Relaxed structures: HfS2 on PdS2

In the stack, the two sheets are strained by up to about 3% to share a cell.

The stack (Hf15Pd12S54), relaxed in r2SCAN+rVV10:
81
Lattice="10.966 0 0 -5.483 15.9656 0 0 0 21.4108" pbc="T T F"
S -0.602 3.188 6.954
S 4.89 3.184 6.969
S 2.147 4.795 6.97
S 7.624 4.794 6.954
S -0.596 8.507 6.973
S 4.888 8.508 6.973
S -3.338 10.117 6.958
S 2.145 10.117 6.976
S -0.592 13.826 6.978
S 4.882 13.833 6.961
S -3.334 15.437 6.974
S 2.143 15.438 6.975
Pd -5.483 15.963 7.65
Pd 2.747 2.663 7.651
Pd 8.225 2.665 7.653
Pd 0.001 5.316 7.651
Pd 5.487 5.319 7.652
Pd -2.742 7.986 7.655
Pd 2.745 7.984 7.658
Pd 0.001 10.64 7.666
Pd 5.487 10.643 7.651
Pd -2.739 13.305 7.659
Pd 2.744 13.305 7.662
Pd 0.002 15.962 7.664
S 3.336 0.526 8.33
S 8.818 0.531 8.322
S 0.597 2.135 8.292
S 6.077 2.14 8.329
S 3.345 5.847 8.314
S 8.812 5.845 8.306
S 0.597 7.447 8.318
S 6.076 7.46 8.329
S -2.156 11.159 8.324
S 3.345 11.165 8.324
S 0.596 12.78 8.339
S 6.076 12.789 8.314
S 3.962 2.299 11.544
S 5.794 5.489 11.541
S 3.964 8.681 11.538
S 7.624 8.682 11.544
S -3.351 15.063 11.546
S 0.311 15.072 11.539
S 0.306 2.295 11.577
S 7.625 2.297 11.551
S -1.512 5.488 11.57
S 2.128 5.488 11.558
S 0.307 8.689 11.56
S -1.516 11.882 11.561
S 2.134 11.878 11.558
S 5.791 11.869 11.562
S 3.969 15.061 11.551
Hf 0.31 0.166 12.975
Hf 3.965 0.17 12.964
Hf 7.621 0.169 12.968
Hf 2.136 3.363 12.976
Hf 5.793 3.363 12.967
Hf 9.45 3.362 12.983
Hf 0.31 6.557 12.98
Hf 3.964 6.557 12.966
Hf 7.621 6.558 12.971
Hf 2.136 9.75 12.971
Hf 5.793 9.746 12.968
Hf -1.517 9.75 12.974
Hf -3.346 12.944 12.975
Hf 0.31 12.946 12.974
Hf 3.965 12.942 12.975
S 2.144 1.235 14.39
S 5.792 1.239 14.385
S 9.445 1.233 14.393
S 0.313 4.433 14.399
S 3.968 4.433 14.387
S 7.616 4.433 14.39
S -1.521 7.628 14.393
S 2.143 7.626 14.391
S 5.792 7.623 14.388
S -3.346 10.816 14.39
S 0.311 10.822 14.392
S 3.966 10.814 14.39
S -1.518 14.016 14.39
S 2.138 14.014 14.391
S 5.794 14.009 14.396
